Relaxed structures: amorphous SiO2/HfO2 with an oxide layer of 75% Lu and 25% Nd

Each slab has the added oxide between SiO2 below and HfO2 above. Learned potentials melted, quenched and relaxed it. DFT then relaxed only its middle, for up to 12 steps.

A slab (Hf24Lu6Nd2O108Si24), relaxed in r2SCAN:
164
Lattice="10.5 0 0 0 10.5 0 0 0 29" pbc="T T F"
O 7.487 4.775 5.041
O 4.785 4.361 5.15
O 6.222 2.207 5.313
O 2.153 3.563 5.51
O 9.976 4.324 5.474
O 9.567 6.902 5.506
Si 6.265 3.812 5.599
O 1.538 8.068 5.726
O 0.274 1.742 5.8
Si 8.825 5.439 5.804
O 9.984 9.557 5.895
O 6.051 10.086 5.873
O 8.296 1.01 5.967
Si 0.625 3.317 6.044
Si 3.409 4.463 6.033
O 2.889 5.972 6.055
O 4.306 8.141 6.13
Si 10.488 8.053 6.244
Si 6.728 1.001 6.297
Si 9.77 0.587 6.387
Si 2.859 7.511 6.495
Si 5.507 8.925 6.876
O 6.395 3.799 7.22
O 8.242 5.737 7.29
O 6.797 7.999 7.314
O 0.604 3.731 7.598
O 3.838 4.085 7.567
O 6.477 1.127 7.925
O 0.049 7.833 7.896
O 9.853 0.628 7.994
Si 7.15 6.618 8.107
O 2.609 7.785 8.078
Si 5.287 4.387 8.229
O 4.895 9.647 8.195
O 5.663 5.964 8.295
Si 1.287 8.273 8.877
Si 5.685 0.26 9.082
Si 0.253 3.618 9.166
O 1.296 9.882 9.184
Si 0.152 0.548 9.386
O 7.984 6.622 9.527
O 9.227 4.123 9.589
O 0.595 2.104 9.675
O 5.399 3.778 9.674
O 1.202 4.738 9.834
O 4.68 1.268 9.884
O 6.569 10.003 10.204
O 1.212 7.433 10.251
Si 8.63 5.413 10.419
O 9.729 0.069 10.601
Si 4.832 2.655 10.683
Si 1.052 5.958 10.878
O 3.441 3.213 11.295
O 7.414 5.064 11.428
O 9.925 5.912 11.376
O 6.019 2.72 11.825
Si 6.542 9.696 11.84
O 2.295 5.698 11.89
Si 9.442 10.221 12.161
O 6.947 8.203 12.259
O 7.826 0.166 12.402
Si 6.364 4.247 12.409
Si 3.309 4.464 12.373
O 4.893 4.978 12.529
O 9.681 8.702 12.537
O 5.191 10.237 12.494
O 10.144 0.754 13.167
Lu 8.473 7.289 13.364
O 2.627 3.922 13.687
O 7.273 3.998 13.689
Lu 8.086 2.012 13.783
Lu 3.936 10.119 14.154
O 2.102 9.192 14.509
O 9.765 2.513 14.937
Lu 0.895 0.69 14.956
O 10.043 7.447 15.099
O 3.016 1.196 15.235
O 7.397 7.82 15.255
O 6.865 1.671 15.411
Lu 1.664 7.469 15.613
Nd 2.639 3.701 15.841
O 4.972 9.309 15.775
O 3.312 6.057 15.972
O 4.834 3.222 16.204
Si 6.274 8.499 16.278
Si 6.384 2.839 16.432
O 0.03 9.958 16.409
O 0.491 4.9 16.538
Hf 9.132 8.527 16.512
Hf 9.737 3.321 16.694
O 7.607 3.925 16.654
O 0.988 2.046 16.947
O 7.379 9.584 16.872
Nd 4.08 0.79 17.42
O 5.828 7.331 17.365
Hf 3.973 6.123 17.841
O 1.9 7.351 17.825
O 6.212 2.057 17.923
O 9.306 7.115 17.949
O 9.084 1.816 18.112
Lu 7.448 5.682 18.326
O 2.209 10.125 18.285
Hf 0.394 0.532 18.386
O 2.434 4.724 18.352
O 5.462 4.824 18.403
O 9.364 4.504 18.489
Hf 0.567 5.794 18.53
O 9.223 9.735 18.494
O 5.634 10.024 18.567
Hf 7.453 0.464 18.666
O 3.836 2.208 19.235
O 3.973 7.367 19.439
O 0.589 2.095 19.728
Hf 2.21 8.641 19.73
Hf 5.625 3.297 19.78
O 7.359 7.32 19.768
Hf 9.138 3.072 19.916
Hf 2.305 3.354 19.909
Hf 9.176 8.297 19.914
Hf 5.608 8.541 19.885
O 0.467 7.291 19.965
O 7.426 1.95 20.109
O 7.438 4.473 20.217
O 0.587 4.61 20.298
O 0.503 9.837 20.268
O 3.891 9.659 20.43
O 7.483 9.77 20.352
O 3.995 4.414 20.463
O 2.216 3.354 21.979
O 5.718 3.351 21.977
O 9.213 3.353 21.976
O 2.22 8.604 21.983
O 5.714 8.603 21.976
O 9.215 8.602 21.979
O 2.216 0.632 22.175
O 5.714 0.631 22.175
O 9.216 0.629 22.173
O 2.217 5.882 22.173
O 5.716 5.88 22.171
O 9.216 5.881 22.173
Hf 0.465 4.769 22.46
Hf 3.966 4.768 22.459
Hf 7.465 4.768 22.46
Hf 0.466 10.019 22.464
Hf 3.965 10.017 22.464
Hf 7.464 10.018 22.461
Hf 2.216 2.105 23.563
Hf 5.715 2.105 23.564
Hf 9.214 2.106 23.561
Hf 2.218 7.353 23.565
Hf 5.716 7.354 23.561
Hf 9.216 7.354 23.564
O 0.463 3.401 23.934
O 3.967 3.4 23.935
O 7.466 3.402 23.937
O 3.969 8.649 23.941
O 0.465 8.65 23.939
O 7.463 8.651 23.936
O 0.465 0.96 23.988
O 3.964 0.958 23.99
O 7.466 0.959 23.986
O 0.467 6.209 23.987
O 3.967 6.207 23.986
O 7.466 6.209 23.985

A slab (Hf24Lu6Nd2O108Si24), relaxed in r2SCAN:
164
Lattice="10.5 0 0 0 10.5 0 0 0 29" pbc="T T F"
O 8.751 1.072 5.11
O 0.899 1.515 5.227
O 9.747 3.645 5.317
O 7.981 8.925 5.387
O 6.188 0.344 5.588
O 3.649 1.097 5.642
O 9.071 6.394 5.594
Si 9.928 2.061 5.698
Si 7.746 10.481 5.827
O 7.373 4.471 5.966
Si 8.949 4.845 6.099
Si 2.13 1.106 6.225
Si 8.864 7.868 6.269
O 10.311 8.581 6.348
Si 5.07 1.144 6.44
O 5.533 2.681 6.606
O 1.906 10.106 6.802
Si 6.373 3.944 7.117
O 9.815 1.931 7.327
O 8.029 0.079 7.433
O 2.064 2.247 7.359
O 5.334 5.141 7.458
Si 0.784 9.171 7.485
O 9.45 4.824 7.656
O 8.181 7.773 7.754
O 4.922 0.519 7.94
O 1.421 7.861 8.171
Si 9.256 0.728 8.265
O 7.304 3.575 8.41
O 10.433 10.126 8.497
O 3.167 4.187 8.607
Si 4.35 5.271 8.726
Si 2.384 2.801 8.822
O 3.718 6.763 8.806
Si 8.503 4.546 8.937
Si 2.166 7.061 9.339
Si 7.947 7.502 9.326
O 7.851 5.903 9.43
Si 4.507 0.698 9.496
O 3.201 1.652 9.606
O 8.714 1.256 9.674
O 1.09 3.129 9.662
O 1.227 5.79 9.807
O 6.471 7.789 9.958
O 5.206 5.309 10.124
O 4.21 9.742 10.114
O 9.436 4.184 10.184
O 9.097 8.175 10.232
O 5.638 1.445 10.374
Si 0.522 4.448 10.388
O 2.334 8.002 10.623
Si 5.815 6.611 10.914
Si 3.643 8.721 11.223
Si 8.671 1.187 11.293
O 4.655 7.5 11.688
O 10.111 1.704 11.807
Si 9.305 8.802 11.757
O 8.375 10.172 11.772
Si 5.9 2.041 11.861
O 7.547 2.213 11.912
O 0.74 4.254 11.982
O 6.782 6.075 12.088
O 0.289 9.216 12.122
O 5.098 3.318 12.365
O 3.351 9.404 12.637
Si 0.459 2.781 12.677
O 1.913 2.094 12.817
O 8.753 7.669 12.781
O 5.548 0.872 12.97
Lu 1.515 10.421 13.284
Si 7.521 6.79 13.374
Nd 3.49 3.532 13.949
O 10.199 2.998 14.075
O 6.49 7.761 14.126
Lu 4.435 8.104 14.181
O 3.397 5.964 14.343
O 8.041 5.586 14.383
Si 5.82 1.042 14.555
Lu 8.11 3.406 14.774
O 0.057 0.151 14.856
O 7.404 1.206 14.883
O 2.36 9.36 15.098
O 5.128 2.378 15.2
O 5.161 10.243 15.302
O 2.47 1.852 15.372
O 9.069 8.424 15.863
Lu 0.439 1.911 16.042
Hf 0.454 9.179 16.2
Hf 3.3 0.252 16.348
Hf 3.147 6.205 16.292
O 4.635 7.451 16.258
Lu 7.778 10.06 16.328
O 9.424 3.443 16.392
O 1.418 7.345 16.587
O 7.031 3.664 16.74
Nd 8.556 6.342 16.651
O 3.717 4.368 16.897
O 1.375 0.214 17.327
O 9.355 0.702 17.269
Hf 5.214 2.925 17.384
O 3.751 9.384 17.805
O 6.712 1.372 17.945
O 3.864 1.473 17.879
Hf 8.495 2.494 17.956
O 6.716 6.44 17.982
O 6.805 9.164 17.979
O 10.297 5.858 18.078
O 10.272 8.806 18.206
Hf 5.157 7.87 18.321
O 3.229 6.734 18.361
O 10.453 2.872 18.744
Hf 1.234 7.39 18.68
O 5.34 3.896 19.116
Hf 0.15 0.079 19.241
O 8.2 3.784 19.448
Hf 3.428 10.455 19.55
Hf 6.676 0.005 19.556
Lu 3.533 4.993 19.556
Hf 6.851 5.276 19.625
Hf 10.117 4.665 19.652
O 1.753 9.063 19.681
O 8.663 0.733 19.886
O 5.106 9.11 19.891
O 1.721 1.079 20.049
O 1.465 5.855 20.044
O 5.105 1.107 20.133
O 8.635 6.17 20.128
O 5.124 6.367 20.061
O 3.365 5.042 21.721
O 6.866 5.044 21.718
O 10.373 5.05 21.723
O 3.367 10.294 21.716
O 6.871 10.293 21.717
O 10.365 10.299 21.718
O 3.368 2.32 21.913
O 6.87 2.32 21.912
O 10.368 2.327 21.909
O 3.368 7.569 21.915
O 6.87 7.57 21.913
O 10.37 7.576 21.912
Hf 1.616 1.209 22.198
Hf 5.118 1.207 22.2
Hf 8.62 1.208 22.202
Hf 1.618 6.457 22.207
Hf 5.118 6.456 22.204
Hf 8.62 6.459 22.203
Hf 3.367 3.792 23.304
Hf 6.869 3.791 23.302
Hf 10.369 3.793 23.304
Hf 3.369 9.043 23.301
Hf 6.87 9.043 23.302
Hf 10.369 9.045 23.302
O 1.616 2.643 23.728
O 5.119 2.643 23.726
O 8.62 2.644 23.73
O 1.619 5.086 23.683
O 5.117 5.085 23.676
O 8.616 5.085 23.674
O 1.619 7.897 23.731
O 5.119 7.894 23.727
O 8.62 7.894 23.729
O 1.617 10.338 23.671
O 5.118 10.335 23.673
O 8.617 10.336 23.677

A slab (Hf24Lu6Nd2O108Si24), relaxed in r2SCAN:
164
Lattice="10.5 0 0 0 10.5 0 0 0 30" pbc="T T F"
O 8.5 3.417 5.32
O 6.526 1.433 5.839
Si 7.221 2.867 6.24
O 3.839 0.305 6.408
O 5.876 3.805 6.453
Si 9.366 3.855 6.71
Si 5.399 0.698 6.805
O 0.466 3.497 6.93
O 9.153 5.465 6.862
O 6.089 9.77 7.073
O 1.533 9.385 7.259
Si 2.679 0.043 7.556
O 8.234 2.994 7.592
O 3.312 3.668 7.553
O 7.688 7.738 7.65
O 1.906 1.447 7.788
Si 4.943 3.433 7.763
Si 1.785 3.06 7.855
O 5.182 1.82 7.995
Si 8.811 6.591 7.983
O 10.291 7.312 8.175
Si 6.584 8.789 8.24
Si 1.046 8.331 8.438
O 5.672 4.279 8.943
O 2.461 7.602 8.882
O 5.242 8.067 8.863
O 3.459 9.999 8.902
O 8.081 5.749 9.18
O 7.314 9.8 9.289
O 1.367 3.552 9.351
Si 3.756 8.474 9.434
O 0.505 9.265 9.652
Si 6.884 4.853 9.903
O 7.394 3.537 10.762
O 6.26 5.963 10.894
Si 7.421 9.886 10.9
Si 1.126 3.601 10.961
O 3.773 8.625 11.026
O 6.85 0.867 11.23
Si 10.459 9.211 11.156
O 0.306 4.977 11.296
O 8.982 9.816 11.31
O 0.415 2.248 11.544
O 10.488 7.632 11.519
O 6.624 8.607 11.49
O 2.439 6.514 11.598
Si 7.04 2.356 11.835
O 2.463 3.743 11.925
Si 0.854 6.347 11.969
O 0.932 10.167 12.041
Si 6.384 7.093 12.055
Si 3.47 7.601 12.222
O 5.66 2.745 12.619
Si 0.768 1.123 12.711
O 4.874 7.016 12.738
O 8.12 2.243 13.039
O 7.4 6.736 13.208
O 2.185 1.628 13.396
Si 2.508 3.216 13.453
O 2.756 8.296 13.501
O 0.866 6.392 13.588
O 10.178 1.078 13.898
Si 8.553 1.1 14.128
O 7.758 10.219 14.109
Si 5.518 3.078 14.193
O 3.926 3.664 14.185
Si 1.501 7.695 14.365
O 1.506 3.966 14.505
O 6.526 4.204 14.782
O 0.384 8.729 14.753
Lu 6.866 6.336 15.138
O 5.533 1.889 15.288
O 8.334 1.567 15.702
Lu 3.566 5.301 15.783
O 4.952 6.891 15.837
O 2.152 7.089 15.752
Si 0.994 3.636 16.059
O 8.088 7.714 16.084
Lu 7.359 9.728 16.143
O 1.511 2.111 16.387
O 9.93 3.766 16.385
Lu 7.024 3.042 16.741
Nd 10.301 7.927 16.75
Lu 3.717 8.459 16.716
O 4.83 4.051 16.892
Nd 3.872 1.721 17
O 1.929 4.588 16.988
O 5.282 9.906 17.013
Lu 10.029 1.523 17.159
O 1.966 9.57 17.221
O 9.182 9.932 17.235
O 7.212 4.814 18.192
O 8.438 2.483 18.376
O 5.859 2.389 18.458
O 0.154 5.745 18.741
O 3.584 5.687 18.784
O 3.78 8.357 18.848
O 7.193 0.284 18.868
O 0.341 3.138 18.899
O 3.402 3.099 18.924
Hf 5.217 4.377 18.924
O 7.186 8.353 18.937
O 3.68 0.428 18.952
O 0.186 0.478 18.992
Hf 9.081 4.379 19.005
O 0.136 8.44 19.026
Hf 1.884 4.543 19.173
Hf 1.9 9.784 19.225
Hf 5.475 9.764 19.221
Hf 8.899 9.781 19.337
Hf 7.144 1.901 20.19
O 5.534 5.977 20.301
O 8.783 5.974 20.366
Hf 3.691 7.058 20.403
Hf 3.71 1.847 20.501
Hf 0.197 1.892 20.506
Hf 0.117 7.042 20.45
Hf 7.145 7.14 20.495
O 1.887 5.996 20.642
O 5.48 0.716 20.687
O 1.941 0.779 20.717
O 8.877 0.783 20.706
O 5.424 3.318 20.796
O 8.883 3.358 20.794
O 1.99 8.493 20.845
O 1.882 3.328 20.936
O 5.381 8.489 20.892
O 8.924 8.474 20.94
O 3.665 7.392 22.546
O 7.164 7.396 22.55
O 0.166 2.148 22.553
O 3.663 2.14 22.554
O 7.16 2.144 22.557
O 0.164 7.398 22.554
O 3.664 4.666 22.742
O 7.166 4.671 22.744
O 0.166 9.924 22.74
O 3.666 9.919 22.748
O 7.166 9.923 22.743
O 0.163 4.675 22.751
Hf 1.911 3.556 23.036
Hf 5.414 3.551 23.035
Hf 8.915 3.558 23.038
Hf 1.915 8.806 23.032
Hf 5.416 8.806 23.032
Hf 8.916 8.807 23.032
Hf 0.166 0.891 24.134
Hf 3.665 0.889 24.139
Hf 7.166 0.889 24.138
Hf 0.165 6.145 24.139
Hf 3.665 6.14 24.129
Hf 7.165 6.142 24.133
O 1.911 2.183 24.511
O 5.41 2.184 24.515
O 8.917 2.183 24.508
O 1.917 7.435 24.505
O 5.414 7.434 24.504
O 8.914 7.436 24.506
O 1.917 4.994 24.562
O 5.415 4.993 24.556
O 8.912 4.995 24.567
O 1.913 10.241 24.561
O 5.418 10.242 24.56
O 8.916 10.241 24.56

A slab (Hf24Lu6Nd2O108Si24), relaxed in r2SCAN:
164
Lattice="10.5 0 0 0 10.5 0 0 0 29" pbc="T T F"
O 8.848 3.365 5.249
O 1.021 2.878 5.269
O 9.662 0.844 5.4
O 3.728 3.622 5.435
O 8.934 8.699 5.397
O 1.872 5.429 5.456
O 8.555 5.945 5.479
O 5.6 1.878 5.737
O 6.349 4.383 5.731
Si 10.038 2.383 5.789
Si 2.183 3.877 5.865
Si 7.954 4.515 5.995
O 3.03 7.819 6.083
Si 8.817 10.15 6.131
Si 5.149 3.364 6.183
Si 9.135 7.288 6.198
O 7.244 10.468 6.248
O 4.617 9.996 6.252
Si 1.817 6.752 6.411
O 0.26 7.228 6.376
Si 5.798 0.552 6.628
Si 4.233 8.568 6.918
O 5.679 7.827 7.113
O 10.024 2.492 7.417
O 2.139 3.711 7.486
O 8.171 4.303 7.611
O 8.223 7.359 7.557
O 9.385 9.998 7.633
O 4.959 3.397 7.811
O 2.187 6.271 7.923
O 5.723 0.973 8.21
Si 6.803 7.678 8.282
Si 9.48 3.697 8.359
O 3.749 8.803 8.432
O 1.15 9.013 8.43
O 0.044 4.913 8.462
Si 1.66 4.864 8.518
Si 10.202 9.527 8.914
Si 5.355 2.333 8.956
O 6.47 6.311 9.162
Si 2.476 8.812 9.39
O 7.002 8.842 9.404
O 6.706 2.739 9.729
O 9.431 3.048 9.802
O 10.002 0.428 9.86
O 9.518 8.44 9.897
O 4.182 2.15 10.049
O 2.106 4.598 10.048
O 2.659 7.452 10.272
O 2.494 10.036 10.422
Si 8.074 8.609 10.667
Si 9.731 1.752 10.755
Si 6.561 6.144 10.779
Si 6.966 3.049 11.286
O 5.121 6.65 11.324
O 7.728 7.131 11.312
O 6.962 4.678 11.379
Si 2.207 4.562 11.644
Si 3.636 7.227 11.555
Si 4.204 2.164 11.679
O 8.337 2.282 11.783
O 0.34 1.984 11.85
O 7.976 9.597 11.902
Si 2.735 9.982 12.046
O 3.334 3.47 12.117
O 5.736 2.448 12.165
O 3.675 0.8 12.323
O 2.895 5.959 12.297
O 3.687 8.639 12.327
O 1.065 4.417 12.74
O 1.38 9.84 12.824
Lu 9.897 3.103 13.397
Lu 7.656 8.805 13.886
Lu 2.858 4.812 14.323
O 7.436 6.674 14.458
O 9.62 1.526 14.671
O 5.619 8.604 14.732
Lu 0.653 10.232 14.713
O 3.975 2.972 14.907
O 4.776 5.516 14.902
O 2.682 0.669 14.998
O 10.069 4.667 15.03
O 9.467 8.856 14.966
O 7.553 3.532 15.174
O 1.623 3.111 15.568
Hf 8.318 5.375 15.615
O 7.336 10.37 15.606
Si 2.854 2.062 15.716
O 1.777 8.83 15.837
O 1.928 5.876 15.868
Hf 5.687 7.019 15.86
Hf 8.1 1.615 16.096
Hf 5.441 3.775 16.09
Nd 4.866 10.292 16.088
O 5.938 1.914 16.619
Hf 0.728 4.502 16.732
O 6.618 5.281 16.781
Lu 8.847 9.126 16.928
O 7.579 7.407 17.017
O 9.709 0.65 17.096
O 4.201 7.822 17.124
O 3.34 1.687 17.229
Hf 2.027 7.544 17.153
O 4.217 4.469 17.486
O 9.286 5.04 17.543
O 0.018 8.213 17.914
O 7.903 1.867 18.17
O 5.65 9.937 18.216
O 1.249 5.734 18.342
O 0.727 3.115 18.422
Hf 7.457 6.001 18.61
O 2.384 8.626 18.872
Hf 9.705 1.528 19.012
O 0.969 0.417 19.206
Nd 5.892 1.627 19.166
Lu 2.535 1.734 19.16
O 6.47 4.317 19.176
O 5.906 6.983 19.178
Hf 4.447 8.591 19.233
Hf 4.624 5.077 19.358
Hf 10.306 4.926 19.474
Hf 0.527 9.069 19.577
O 9.034 6.511 19.831
O 9.136 10.21 19.829
O 3.819 0.023 19.925
O 3.83 3.269 19.923
O 9.157 3.341 19.944
O 3.608 6.732 19.964
O 5.061 1.578 21.542
O 10.309 1.575 21.522
O 5.059 5.076 21.541
O 10.309 5.07 21.526
O 5.062 8.572 21.54
O 10.309 8.575 21.524
O 2.533 1.574 21.729
O 7.78 1.571 21.726
O 2.535 5.07 21.732
O 7.78 5.072 21.719
O 2.536 8.575 21.731
O 7.781 8.571 21.716
Hf 3.651 3.322 22.027
Hf 8.898 3.322 22.004
Hf 3.652 6.823 22.024
Hf 8.9 6.821 22.004
Hf 3.65 10.325 22.023
Hf 8.898 10.321 22.003
Hf 1.057 1.571 23.112
Hf 6.316 1.57 23.123
Hf 1.061 5.069 23.114
Hf 6.317 5.071 23.121
Hf 1.061 8.572 23.112
Hf 6.318 8.569 23.119
O 2.209 3.319 23.548
O 5.022 3.326 23.501
O 7.465 3.323 23.537
O 10.266 3.321 23.479
O 2.207 6.822 23.541
O 5.021 6.823 23.5
O 7.465 6.822 23.535
O 10.268 6.823 23.478
O 2.206 10.322 23.545
O 5.021 10.325 23.495
O 7.464 10.316 23.537
O 10.265 10.327 23.477

A slab (Hf24Lu6Nd2O108Si24), relaxed in r2SCAN:
164
Lattice="10.5 0 0 0 10.5 0 0 0 29" pbc="T T F"
O 0.013 8.662 5.148
O 0.058 4.29 5.156
O 8.322 10.027 5.226
O 9.067 2.102 5.264
O 1.52 6.485 5.398
O 8.272 7.332 5.421
O 6.614 1.457 5.545
O 2.605 4.09 5.521
O 2.578 8.879 5.487
O 8.034 4.657 5.618
Si 9.26 3.594 5.825
Si 9.034 8.709 5.797
Si 8.101 0.973 5.9
Si 1.323 4.971 5.895
Si 1.286 8.006 5.876
O 4.821 10.1 5.911
O 4.25 2.17 6.005
O 4.728 7.453 6.042
O 4.949 4.838 6.343
Si 3.943 8.838 6.338
Si 5.319 1.043 6.401
Si 3.852 3.66 6.433
Si 8.076 6.075 6.425
Si 5.199 6.271 7.048
O 6.773 6.34 7.309
O 9.481 3.463 7.442
O 9.126 8.83 7.422
O 8.233 0.871 7.523
O 1.112 4.947 7.523
O 9.29 6.03 7.506
O 1.049 8.034 7.489
O 3.565 8.89 7.917
O 5.707 0.946 7.991
O 3.523 3.583 7.993
Si 10.117 4.784 8.146
Si 10.39 8.672 8.424
O 4.507 6.543 8.495
Si 7.152 0.854 8.742
O 1.491 1.993 8.77
O 0.415 10.086 9.03
Si 2.657 3.053 9.204
Si 4.041 7.921 9.165
O 7.489 9.975 9.502
O 7.268 2.111 9.72
O 9.862 4.666 9.701
O 10.023 7.74 9.689
Si 0.826 0.908 9.848
O 5.356 8.566 9.776
O 1.982 4.246 10.134
O 3.719 2.366 10.256
O 3.1 7.486 10.429
Si 6.638 9.094 10.543
O 10.162 1.645 10.643
Lu 8.772 3.15 10.586
O 2.004 0.563 10.996
O 7.628 7.84 10.966
Si 9.247 7.883 11.076
Si 3.106 1.621 11.542
Si 1.647 4.326 11.696
O 9.662 9.289 11.788
O 6.175 9.912 11.81
Si 3.14 7.116 12.032
O 9.686 6.683 12.067
O 2.167 2.857 12.316
O 8.023 4.52 12.259
O 2.295 5.658 12.347
O 0.113 4.227 12.39
O 4.17 1.148 12.636
O 4.581 6.745 12.719
Si 9.36 5.284 12.763
O 2.386 8.287 12.805
Si 9.578 9.787 13.313
O 9.818 0.887 13.537
Nd 6.092 5.234 13.634
Lu 5.968 9.316 13.727
O 8.089 9.643 13.979
Lu 0.823 2.327 14.095
O 4.158 3.728 14.088
O 10.469 8.895 14.325
O 9.162 5.589 14.356
Hf 4.281 1.809 14.544
Lu 2.148 9.167 14.629
O 2.404 1.07 14.746
O 6.451 7.47 14.906
O 4.254 9.147 14.931
O 6.824 3.362 14.963
O 6.032 0.665 15.11
Lu 8.172 1.281 15.056
O 1.176 4.196 15.128
Lu 2.924 5.253 15.146
O 9.665 2.685 15.502
O 2.631 7.318 15.682
Nd 8.693 7.918 15.699
O 5.063 5.464 15.925
Hf 9.912 4.591 16.042
Hf 4.753 7.624 16.151
O 4.66 2.191 16.599
O 8.094 10.123 16.638
Hf 6.378 4.047 16.756
O 10.41 6.469 16.797
O 7.973 5.211 16.942
O 0.535 9.295 17.06
Hf 6.255 0.475 17.207
O 5.592 9.129 17.204
O 7.424 2.25 17.366
O 2.603 5.519 17.364
O 2.063 1.203 17.748
Hf 1.548 7.359 17.753
O 3.016 8.779 17.788
Si 0.835 0.178 17.915
O 9.867 0.937 17.899
O 10.014 4.101 18.091
O 8.295 7.712 18.055
Hf 3.684 2.212 18.319
O 4.964 7.007 18.314
O 5.117 3.836 18.506
Hf 8.899 2.538 18.708
Hf 8.955 9.445 18.725
O 4.757 0.616 18.788
Hf 9.166 5.967 18.82
Hf 3.836 5.424 18.898
Hf 4.528 8.949 18.961
O 7.147 10.301 19.032
O 0.087 7.388 19.251
O 2.686 3.677 19.419
O 0.717 10.125 19.429
O 7.685 4.056 19.522
O 2.552 6.812 19.649
O 8.323 1.499 20.363
O 0.331 2.027 20.478
O 3.369 9.604 20.535
O 0.062 5.151 20.599
O 8.349 6.259 20.707
O 4.932 5.473 20.823
O 8.521 9.09 20.762
O 5.836 8.848 20.904
Hf 1.725 0.297 21.104
Hf 1.44 3.642 21.069
Hf 6.424 3.955 21.09
Hf 6.866 0.194 21.172
O 5.729 2.033 21.244
Hf 1.331 6.904 21.326
O 0.873 8.873 21.44
O 2.752 2.193 21.596
Hf 7.003 7.377 21.851
Hf 9.423 1.878 22.014
O 8.057 3.373 22.136
O 2.368 5.099 22.075
Hf 9.212 5.186 22.231
Hf 4.211 9.013 22.307
O 6.934 5.449 22.538
O 2.915 7.427 22.533
Hf 9.596 9.157 22.473
O 0.244 0.429 22.625
Hf 4.222 5.686 22.638
O 8.246 0.335 22.68
Hf 4.338 1.784 22.677
O 0.019 3.567 22.657
O 10.295 6.846 22.717
O 3.017 0.076 22.837
O 5.53 0.094 22.797
O 5.3 7.399 23.071
O 4.669 3.734 23.152
O 8.062 8.135 23.244

A slab (Hf24Lu6Nd2O108Si24), relaxed in r2SCAN:
164
Lattice="10.5 0 0 0 10.5 0 0 0 29" pbc="T T F"
O 4.976 3.59 5.297
O 7.311 4.863 5.348
O 5.118 6.359 5.357
O 6.064 8.851 5.409
O 5.819 0.955 5.498
O 8.28 0.032 5.629
O 8.697 2.614 5.603
O 0.345 1.408 5.675
O 3.318 1.573 5.775
Si 5.746 4.946 5.813
Si 4.845 2.131 6.049
O 3.46 8.271 6.012
Si 6.719 10.214 6.034
O 9.864 5.05 6.106
Si 5.002 7.804 6.087
Si 9.296 1.217 6.179
Si 8.514 4.124 6.16
Si 1.825 1.175 6.353
O 1.703 10.051 6.358
O 1.164 7.209 6.564
Si 2.095 8.552 6.839
Si 0.31 5.913 7.138
O 5.679 4.941 7.446
O 1.847 2.175 7.641
O 5.481 2.404 7.559
O 7.958 3.794 7.657
O 5.318 7.782 7.687
O 6.62 9.999 7.671
O 9.252 0.925 7.808
O 1.253 4.799 7.87
Si 6.4 3.652 8.13
O 9.771 6.56 8.163
O 2.117 8.838 8.437
Si 1.799 3.466 8.619
Si 5.643 9.071 8.62
O 8.858 8.914 8.837
O 4.357 10.012 8.938
Si 9.098 0.007 9.11
Si 9.419 7.503 9.432
O 0.738 2.763 9.646
O 3.061 3.827 9.599
Si 2.908 9.615 9.614
O 6.252 3.481 9.697
O 0.007 0.158 9.863
O 7.909 0.613 10.02
O 6.064 8.439 10.029
O 2.456 0.635 10.065
O 8.153 6.844 10.216
Si 0.944 1.34 10.43
Nd 4.867 1.929 10.396
O 0.083 7.773 10.516
O 3.18 8.658 10.851
O 3.412 6.021 11.021
Si 7.165 7.816 11.043
Si 2.819 4.518 11.15
Si 7.545 0.214 11.582
O 6.03 0.675 11.745
O 7.863 9.108 11.68
O 1.379 4.464 11.758
Si 3.114 7.38 11.867
O 0.807 1.621 11.957
O 3.824 3.47 12.006
Si 0.218 8.019 12.154
O 6.653 6.939 12.317
O 0.241 9.613 12.514
O 8.608 0.799 12.627
O 1.683 7.441 12.558
O 9.686 7.128 12.971
O 4.223 7.534 13.008
Lu 0.541 3.198 13.29
Si 9.841 0.124 13.504
Si 5.696 7.36 13.629
Si 3.749 3.491 13.721
Lu 8.322 5.908 13.868
O 3.311 4.956 14.144
O 2.466 2.55 14.226
O 9.283 4.085 14.17
O 5.094 2.877 14.272
O 5.99 8.768 14.336
O 10.288 1.425 14.383
O 6.058 6.149 14.636
O 9.37 9.488 14.554
O 4.17 0.55 15.622
O 7.306 1.122 15.617
O 2.647 7.739 15.606
O 8.32 6.969 15.677
Lu 7.631 9.475 15.719
Lu 8.827 2.746 15.851
Nd 0.342 8.075 15.944
Lu 4.262 9 15.891
Hf 2.434 1.51 16.017
Hf 5.674 2.176 16.093
Lu 2.978 5.746 16.051
O 6.843 3.856 16.236
O 1.282 10.386 16.213
O 0.839 5.792 16.335
O 0.679 2.619 16.71
Hf 6.862 5.894 16.699
O 6.119 8.545 16.982
O 3.837 2.57 17.072
O 4.843 5.826 17.333
O 9.213 9.37 17.255
O 8.991 4.702 17.357
Hf 0.542 4.34 17.724
O 9.021 1.652 17.819
Hf 0.272 0.493 17.902
O 2.496 4.601 17.992
O 3.789 8.927 18.002
O 5.987 1.579 18.168
O 2.169 1.054 18.48
O 7.403 6.681 18.511
O 0.771 8.953 18.479
Hf 5.693 8.766 18.897
Hf 4.054 1.763 19.001
Hf 3.871 5.428 19.151
Hf 9.133 8.721 19.179
Hf 7.745 1.554 19.302
Hf 8.54 5.118 19.32
O 7.366 9.851 19.274
O 2.364 6.798 19.385
Hf 2.483 8.656 19.435
O 7.463 3.483 19.561
O 10.284 3.962 19.582
O 4.535 3.564 19.733
O 9.792 6.923 19.74
O 9.883 0.079 19.754
O 4.969 7.115 19.79
O 4.708 10.452 19.778
O 3.504 1.777 21.372
O 8.755 1.772 21.371
O 3.506 5.269 21.367
O 8.754 5.274 21.367
O 3.504 8.786 21.364
O 8.752 8.785 21.363
O 0.779 1.775 21.57
O 6.03 1.771 21.561
O 0.776 5.272 21.564
O 6.028 5.268 21.567
O 0.777 8.776 21.56
O 6.026 8.771 21.564
Hf 4.911 0.022 21.853
Hf 10.161 0.025 21.855
Hf 4.911 3.518 21.858
Hf 10.163 3.521 21.858
Hf 4.917 7.02 21.854
Hf 10.164 7.025 21.851
Hf 2.249 5.272 22.949
Hf 2.248 8.776 22.948
Hf 7.499 8.773 22.949
Hf 2.248 1.773 22.958
Hf 7.494 1.769 22.953
Hf 7.499 5.268 22.952
O 3.537 0.025 23.326
O 8.786 0.021 23.328
O 3.539 3.523 23.33
O 8.787 3.524 23.326
O 3.541 7.025 23.319
O 8.791 7.026 23.32
O 1.095 0.022 23.382
O 6.344 0.022 23.378
O 1.098 3.526 23.384
O 6.347 3.517 23.383
O 1.102 7.024 23.372
O 6.352 7.02 23.379
